Relaxed structures: Fm-3m Na2S(111) on Pm-3m SrTiO3(100)

5 cells of Na2S(111) on 6 of SrTiO3(100), with [1-21] along [010]; the film is strained by +2.2% and −1.6% in the plane and −0.1% along its normal. The learned potential PET-MAD placed the film on the substrate, for up to three pairs of terminations. DFT then relaxed up to 6 Å on each side of the interface, with the rest of the substrate held and the rest of the film rigid, and the same atoms of each slab alone.

The interface (50 Na, 90 O, 25 S, 30 Sr and 30 Ti atoms), relaxed in r2SCAN+rVV10:
225
Lattice="-7.804 0 0 -3.902 -11.7059 0 0 0 50.4" pbc="T T F"
O -9.758 -9.758 7.131
O -5.856 -9.758 7.131
O -5.856 -5.856 7.131
O -1.954 -5.856 7.131
O -5.856 -1.954 7.131
O -1.954 -1.954 7.131
Sr -11.702 -11.704 7.339
Sr -7.8 -11.704 7.339
Sr -7.8 -7.802 7.339
Sr -3.898 -7.802 7.339
Sr -7.8 -3.9 7.339
Sr -3.898 -3.9 7.339
Ti -9.754 -9.754 9.031
Ti -5.852 -9.754 9.031
Ti -5.852 -5.852 9.031
Ti -1.95 -5.852 9.031
Ti -5.852 -1.95 9.031
Ti -1.95 -1.95 9.031
O -7.805 -9.757 9.077
O -3.903 -9.757 9.077
O -9.756 -7.806 9.076
O -5.854 -7.806 9.076
O -7.805 -5.855 9.077
O -3.903 -5.855 9.077
O -5.854 -3.904 9.076
O -1.952 -3.904 9.076
O -7.805 -1.953 9.077
O -3.903 -1.953 9.077
O -5.854 -0.002 9.076
O -1.952 -0.002 9.076
O -9.756 -9.757 11.042
O -5.854 -9.757 11.042
O -5.854 -5.855 11.042
O -1.952 -5.855 11.042
O -5.854 -1.953 11.042
O -1.952 -1.953 11.042
Sr -7.802 -7.803 11.084
Sr -3.9 -7.803 11.084
Sr -7.802 -3.901 11.084
Sr -3.9 -3.901 11.084
Sr -7.802 0.001 11.084
Sr -3.9 0.001 11.084
Ti -9.755 -9.755 12.977
O -7.804 -9.755 12.977
Ti -5.853 -9.755 12.977
O -3.902 -9.755 12.977
O -9.755 -7.804 12.977
O -5.853 -7.804 12.977
O -7.804 -5.853 12.977
Ti -5.853 -5.853 12.977
O -3.902 -5.853 12.977
Ti -1.951 -5.853 12.977
O -5.853 -3.902 12.977
O -1.951 -3.902 12.977
O -7.804 -1.951 12.977
Ti -5.853 -1.951 12.977
O -3.902 -1.951 12.977
Ti -1.951 -1.951 12.977
O -5.853 0 12.977
O -1.951 0 12.977
O -9.755 -9.755 14.928
O -5.853 -9.755 14.928
Sr -7.804 -7.804 14.928
Sr -3.902 -7.804 14.928
O -5.853 -5.853 14.928
O -1.951 -5.853 14.928
Sr -7.804 -3.902 14.928
Sr -3.902 -3.902 14.928
O -5.853 -1.951 14.928
O -1.951 -1.951 14.928
Sr -3.902 0 14.928
Sr 0 0 14.928
Ti -9.755 -9.755 16.879
O -7.804 -9.755 16.879
Ti -5.853 -9.755 16.879
O -3.902 -9.755 16.879
O -9.755 -7.804 16.879
O -5.853 -7.804 16.879
O -7.804 -5.853 16.879
Ti -5.853 -5.853 16.879
O -3.902 -5.853 16.879
Ti -1.951 -5.853 16.879
O -5.853 -3.902 16.879
O -1.951 -3.902 16.879
O -7.804 -1.951 16.879
Ti -5.853 -1.951 16.879
O -3.902 -1.951 16.879
Ti -1.951 -1.951 16.879
O -5.853 0 16.879
O -1.951 0 16.879
O -9.755 -9.755 18.83
O -5.853 -9.755 18.83
Sr -7.804 -7.804 18.83
Sr -3.902 -7.804 18.83
O -5.853 -5.853 18.83
O -1.951 -5.853 18.83
Sr -7.804 -3.902 18.83
Sr -3.902 -3.902 18.83
O -5.853 -1.951 18.83
O -1.951 -1.951 18.83
Sr -3.902 0 18.83
Sr 0 0 18.83
Ti -5.873 -5.84 20.727
O -5.779 -3.906 20.739
Ti -5.871 -1.939 20.727
O -7.805 -9.826 20.77
Ti -9.752 -9.744 20.794
Ti -5.857 -9.72 20.816
O -3.895 -9.697 20.781
O -9.685 -7.81 20.777
O -5.911 -7.791 20.772
O -3.897 -5.917 20.794
Ti -1.968 -5.855 20.802
O -7.798 -5.788 20.772
O -2.002 -3.912 20.808
O -7.795 -2.025 20.788
O -3.894 -1.898 20.768
Ti -1.974 -1.917 20.783
O -5.912 -0.018 20.777
O -1.88 -0.013 20.777
Sr -3.927 -11.636 22.732
O -9.752 -9.769 22.737
O -5.864 -9.758 22.71
O -5.874 -5.815 22.694
Sr -7.89 -3.885 22.715
Sr -3.857 -3.891 22.73
O -5.817 -2 22.694
Sr -7.772 -11.639 22.755
Sr -7.843 -7.817 22.799
Sr -3.853 -7.826 22.773
O -9.739 -5.904 22.773
O -1.963 -1.95 22.757
O -5.817 -7.767 24.521
Ti -5.89 -5.801 24.492
Ti -5.854 -1.955 24.494
O -3.915 -9.775 24.64
O -5.835 -3.92 24.58
O -5.845 -0.077 24.586
O -5.845 -11.699 24.652
Ti -9.682 -9.772 24.731
O -7.806 -9.767 24.653
O -9.751 -7.87 24.743
O -3.92 -5.867 24.718
O -1.946 -3.936 24.664
O -7.774 -1.975 24.674
O -3.903 -1.966 24.722
Ti -1.985 -1.846 24.702
Ti -5.784 -9.601 24.765
O -7.756 -5.881 24.761
Ti -2.016 -5.82 24.771
Na -7.856 -3.888 26.032
Na -7.779 -0.057 26.023
Na -7.586 -11.478 26.275
Na -3.755 -3.797 26.265
Na -3.63 -8.008 26.396
Na -8.092 -7.871 26.578
S -5.879 -9.312 27.194
S -9.804 -10.212 27.271
S -2.059 -5.852 27.309
S -1.962 -1.707 27.343
S -5.944 -3.618 27.803
Na -4.626 -5.818 28.51
Na -4.646 -1.446 28.512
Na -4.481 -11.081 28.56
Na -8.534 -3.779 28.653
Na -9.628 -10.472 30.124
Na -5.985 -8.567 30.109
Na -9.696 -6.308 30.172
Na -1.977 -1.463 30.366
Na -5.868 -3.72 30.486
S -4.529 -10.811 31.216
S -4.554 -6.149 31.196
S -4.562 -1.347 31.245
S -8.416 -8.413 31.345
S -8.499 -3.775 31.325
Na -7.175 -10.783 32.2
Na -3.273 -8.441 32.2
Na -7.175 -6.1 32.2
Na -3.273 -3.759 32.2
Na -7.175 -1.418 32.2
Na -4.544 -10.784 34.069
Na -8.446 -8.443 34.069
Na -4.544 -6.101 34.069
Na -8.446 -3.76 34.069
Na -4.544 -1.419 34.069
S -7.161 -10.782 35.003
S -3.259 -8.441 35.003
S -7.161 -6.1 35.003
S -3.259 -3.759 35.003
S -7.161 -1.418 35.003
Na -9.777 -10.783 35.936
Na -5.874 -8.441 35.936
Na -9.777 -6.1 35.936
Na -5.874 -3.759 35.936
Na -1.972 -1.418 35.936
Na -7.145 -10.784 37.804
Na -3.243 -8.443 37.804
Na -7.145 -6.101 37.804
Na -3.243 -3.76 37.804
Na -7.145 -1.419 37.804
S -9.762 -10.782 38.738
S -5.86 -8.441 38.738
S -9.762 -6.1 38.738
S -5.86 -3.759 38.738
S -1.958 -1.418 38.738
Na -4.581 -10.786 39.667
Na -8.483 -8.445 39.667
Na -4.581 -6.104 39.667
Na -8.483 -3.762 39.667
Na -4.581 -1.421 39.667
Na -9.733 -10.778 41.518
Na -5.831 -8.437 41.518
Na -9.733 -6.096 41.518
Na -5.831 -3.755 41.518
Na -1.929 -1.414 41.518
S -4.547 -10.783 42.494
S -8.449 -8.442 42.494
S -4.547 -6.101 42.494
S -8.449 -3.759 42.494
S -4.547 -1.418 42.494
Na -7.163 -10.783 43.342
Na -3.261 -8.442 43.342
Na -7.163 -6.101 43.342
Na -3.261 -3.76 43.342
Na -7.163 -1.418 43.342

The strained slab of Fm-3m Na2S(111) alone (50 Na and 25 S atoms), relaxed in r2SCAN+rVV10:
75
Lattice="-7.804 0 0 -3.902 -11.7059 0 0 0 30.24" pbc="T T F"
Na -7.164 -10.779 6.794
Na -3.262 -8.434 6.797
Na -7.164 -6.091 6.792
Na -3.265 -3.753 6.795
Na -7.163 -1.415 6.802
S -9.776 -10.775 7.64
S -5.875 -8.433 7.638
S -9.774 -6.091 7.642
S -5.874 -3.752 7.642
S -1.972 -1.412 7.639
Na -4.585 -10.777 8.605
Na -8.488 -8.435 8.608
Na -4.586 -6.093 8.608
Na -8.494 -3.758 8.608
Na -4.587 -1.411 8.614
Na -5.852 -8.433 10.449
Na -9.755 -10.773 10.454
Na -9.754 -6.095 10.457
Na -5.853 -3.753 10.455
Na -1.948 -1.412 10.454
S -4.565 -10.776 11.389
S -8.467 -8.434 11.389
S -4.565 -6.095 11.389
S -8.468 -3.751 11.388
S -4.565 -1.41 11.389
Na -7.185 -10.776 12.306
Na -3.283 -8.434 12.306
Na -7.185 -6.093 12.306
Na -3.283 -3.752 12.306
Na -7.185 -1.411 12.306
Na -4.554 -10.777 14.175
Na -8.456 -8.436 14.175
Na -4.554 -6.094 14.175
Na -8.456 -3.753 14.175
Na -4.554 -1.412 14.175
S -7.171 -10.775 15.109
S -3.269 -8.434 15.109
S -7.171 -6.093 15.109
S -3.269 -3.752 15.109
S -7.171 -1.411 15.109
Na -9.787 -10.776 16.042
Na -5.885 -8.434 16.042
Na -9.787 -6.093 16.042
Na -5.885 -3.752 16.042
Na -1.983 -1.411 16.042
Na -7.155 -10.777 17.911
Na -3.254 -8.436 17.911
Na -7.155 -6.094 17.911
Na -3.253 -3.753 17.911
Na -7.155 -1.412 17.911
S -9.772 -10.775 18.844
S -5.87 -8.434 18.844
S -9.772 -6.093 18.844
S -5.87 -3.752 18.844
S -1.968 -1.411 18.844
Na -4.591 -10.779 19.773
Na -8.493 -8.438 19.773
Na -4.591 -6.097 19.773
Na -8.493 -3.756 19.773
Na -4.591 -1.414 19.773
Na -9.743 -10.771 21.624
Na -5.841 -8.43 21.624
Na -9.743 -6.089 21.624
Na -5.841 -3.748 21.624
Na -1.94 -1.407 21.624
S -4.557 -10.776 22.601
S -8.459 -8.435 22.601
S -4.557 -6.094 22.601
S -8.459 -3.752 22.601
S -4.557 -1.411 22.601
Na -7.173 -10.776 23.448
Na -3.272 -8.435 23.448
Na -7.173 -6.094 23.448
Na -3.272 -3.753 23.448
Na -7.173 -1.411 23.448

The interface (50 Na, 90 O, 25 S, 30 Sr and 30 Ti atoms), relaxed in r2SCAN+rVV10:
225
Lattice="-7.804 0 0 -3.902 -11.7059 0 0 0 50.4" pbc="T T F"
O -9.717 -11.671 7.035
O -5.815 -11.671 7.035
O -7.758 -9.726 7.041
O -3.856 -9.726 7.041
O -9.717 -7.769 7.035
O -5.815 -7.769 7.035
O -7.758 -5.824 7.041
O -3.856 -5.824 7.041
O -5.815 -3.867 7.035
O -1.913 -3.867 7.035
O -7.758 -1.922 7.041
O -3.856 -1.922 7.041
Ti -9.816 -9.802 7.129
Ti -5.914 -9.802 7.129
Ti -5.914 -5.899 7.129
Ti -2.012 -5.899 7.129
Ti -5.914 -1.998 7.129
Ti -2.012 -1.998 7.129
Sr -7.839 -7.82 8.869
Sr -3.937 -7.82 8.869
Sr -7.839 -3.918 8.869
Sr -3.937 -3.918 8.869
Sr -3.937 -0.016 8.869
Sr -0.035 -0.016 8.869
O -9.736 -9.749 8.969
O -5.834 -9.749 8.969
O -9.736 -5.847 8.969
O -5.834 -5.847 8.969
O -5.834 -1.945 8.969
O -1.932 -1.945 8.969
Ti -9.798 -9.758 10.937
O -7.782 -9.754 10.92
Ti -5.896 -9.758 10.937
O -3.88 -9.754 10.92
O -9.727 -7.803 10.92
O -5.825 -7.803 10.92
O -7.782 -5.852 10.92
Ti -5.896 -5.856 10.937
O -3.88 -5.852 10.92
Ti -1.994 -5.856 10.937
O -5.825 -3.901 10.92
O -1.923 -3.901 10.92
O -7.782 -1.95 10.92
Ti -5.896 -1.954 10.937
O -3.88 -1.95 10.92
Ti -1.994 -1.954 10.937
O -5.825 0.001 10.92
O -1.923 0.001 10.92
O -9.755 -9.755 12.859
O -5.853 -9.755 12.859
Sr -7.804 -7.804 12.859
Sr -3.902 -7.804 12.859
O -5.853 -5.853 12.859
O -1.951 -5.853 12.859
Sr -7.804 -3.902 12.859
Sr -3.902 -3.902 12.859
O -5.853 -1.951 12.859
O -1.951 -1.951 12.859
Sr -3.902 0 12.859
Sr 0 0 12.859
Ti -9.755 -9.755 14.81
O -7.804 -9.755 14.81
Ti -5.853 -9.755 14.81
O -3.902 -9.755 14.81
O -9.755 -7.804 14.81
O -5.853 -7.804 14.81
O -7.804 -5.853 14.81
Ti -5.853 -5.853 14.81
O -3.902 -5.853 14.81
Ti -1.951 -5.853 14.81
O -5.853 -3.902 14.81
O -1.951 -3.902 14.81
O -7.804 -1.951 14.81
Ti -5.853 -1.951 14.81
O -3.902 -1.951 14.81
Ti -1.951 -1.951 14.81
O -5.853 0 14.81
O -1.951 0 14.81
O -9.755 -9.755 16.761
O -5.853 -9.755 16.761
Sr -7.804 -7.804 16.761
Sr -3.902 -7.804 16.761
O -5.853 -5.853 16.761
O -1.951 -5.853 16.761
Sr -7.804 -3.902 16.761
Sr -3.902 -3.902 16.761
O -5.853 -1.951 16.761
O -1.951 -1.951 16.761
Sr -3.902 0 16.761
Sr 0 0 16.761
Ti -9.755 -9.755 18.712
O -7.804 -9.755 18.712
Ti -5.853 -9.755 18.712
O -3.902 -9.755 18.712
O -9.755 -7.804 18.712
O -5.853 -7.804 18.712
O -7.804 -5.853 18.712
Ti -5.853 -5.853 18.712
O -3.902 -5.853 18.712
Ti -1.951 -5.853 18.712
O -5.853 -3.902 18.712
O -1.951 -3.902 18.712
O -7.804 -1.951 18.712
Ti -5.853 -1.951 18.712
O -3.902 -1.951 18.712
Ti -1.951 -1.951 18.712
O -5.853 0 18.712
O -1.951 0 18.712
O -9.74 -9.755 20.625
Sr -7.819 -7.804 20.611
Sr -3.885 -7.798 20.608
Sr -7.804 -3.906 20.625
Sr -3.902 -3.9 20.625
Sr -7.787 -0.009 20.609
Sr -3.916 -0.002 20.612
O -5.877 -9.755 20.653
O -5.849 -5.828 20.671
O -1.95 -5.84 20.659
O -5.852 -1.963 20.659
O -1.947 -1.976 20.671
O -9.74 -11.697 22.547
O -3.913 -9.759 22.529
O -9.749 -7.813 22.544
Ti -9.77 -9.757 22.641
O -7.795 -9.752 22.627
Ti -5.825 -9.758 22.602
O -5.848 -7.796 22.62
O -7.796 -5.857 22.63
O -3.899 -5.846 22.627
O -7.801 -1.951 22.628
O -3.894 -1.955 22.629
O -1.954 -0.008 22.62
Ti -9.763 -5.885 22.668
Ti -5.845 -5.838 22.654
O -5.853 -3.88 22.668
O -1.942 -3.925 22.668
Ti -1.943 -1.971 22.655
Ti -5.86 -1.923 22.669
Sr -7.756 -11.632 24.336
Sr -7.755 -7.882 24.335
Sr -3.935 -7.809 24.388
Sr -7.811 -3.992 24.403
Sr -3.909 -3.818 24.402
Sr -0.033 0 24.389
O -9.845 -9.751 24.498
O -5.795 -9.756 24.55
O -9.746 -6.018 24.583
O -5.846 -5.81 24.588
O -1.946 -1.994 24.588
O -5.842 -1.786 24.584
Na -9.587 -6.993 26.699
Na -5.68 -0.821 26.704
Na -5.581 -9.761 26.78
Na -5.633 -5.314 26.787
Na -1.732 -2.501 26.786
S -8.136 -9.767 27.545
S -4.252 -7.472 27.637
S -8.161 -4.924 27.648
S -4.259 -2.896 27.649
S -0.348 -0.346 27.637
Na -10.69 -9.762 28.45
Na -6.925 -7.452 28.583
Na -2.975 -5.067 28.636
Na -6.877 -2.752 28.635
Na -3.021 -0.37 28.584
Na -8.137 -9.765 30.402
Na -4.227 -7.459 30.426
Na -0.324 -0.362 30.426
Na -8.125 -5.063 30.454
Na -4.224 -2.759 30.454
S -10.737 -9.764 31.365
S -6.849 -7.419 31.369
S -2.94 -5.094 31.398
S -6.842 -2.728 31.398
S -2.947 -0.403 31.37
Na -5.559 -9.764 32.311
Na -9.461 -7.423 32.311
Na -5.559 -5.082 32.311
Na -1.657 -2.74 32.311
Na -5.559 -0.399 32.311
Na -10.732 -9.765 34.18
Na -6.83 -7.424 34.18
Na -2.928 -5.083 34.18
Na -6.83 -2.742 34.18
Na -2.928 -0.4 34.18
S -5.545 -9.764 35.114
S -9.447 -7.423 35.114
S -5.545 -5.082 35.114
S -1.643 -2.74 35.114
S -5.545 -0.399 35.114
Na -8.161 -9.764 36.047
Na -4.258 -7.423 36.047
Na -8.161 -5.082 36.047
Na -4.258 -2.74 36.047
Na -0.356 -0.399 36.047
Na -5.529 -9.765 37.915
Na -9.431 -7.424 37.915
Na -5.529 -5.083 37.915
Na -1.627 -2.742 37.915
Na -5.529 -0.4 37.915
S -8.146 -9.764 38.849
S -4.244 -7.423 38.849
S -8.146 -5.082 38.849
S -4.244 -2.74 38.849
S -0.342 -0.399 38.849
Na -10.769 -9.768 39.778
Na -6.867 -7.426 39.778
Na -2.965 -5.085 39.778
Na -6.867 -2.744 39.778
Na -2.965 -0.403 39.778
Na -8.117 -9.76 41.629
Na -4.215 -7.419 41.629
Na -8.117 -5.077 41.629
Na -4.215 -2.736 41.629
Na -0.313 -0.395 41.629
S -10.735 -9.764 42.605
S -6.833 -7.423 42.605
S -2.931 -5.082 42.605
S -6.833 -2.741 42.605
S -2.931 -0.4 42.605
Na -5.547 -9.764 43.453
Na -9.449 -7.423 43.453
Na -5.547 -5.082 43.453
Na -1.645 -2.741 43.453
Na -5.547 -0.4 43.453
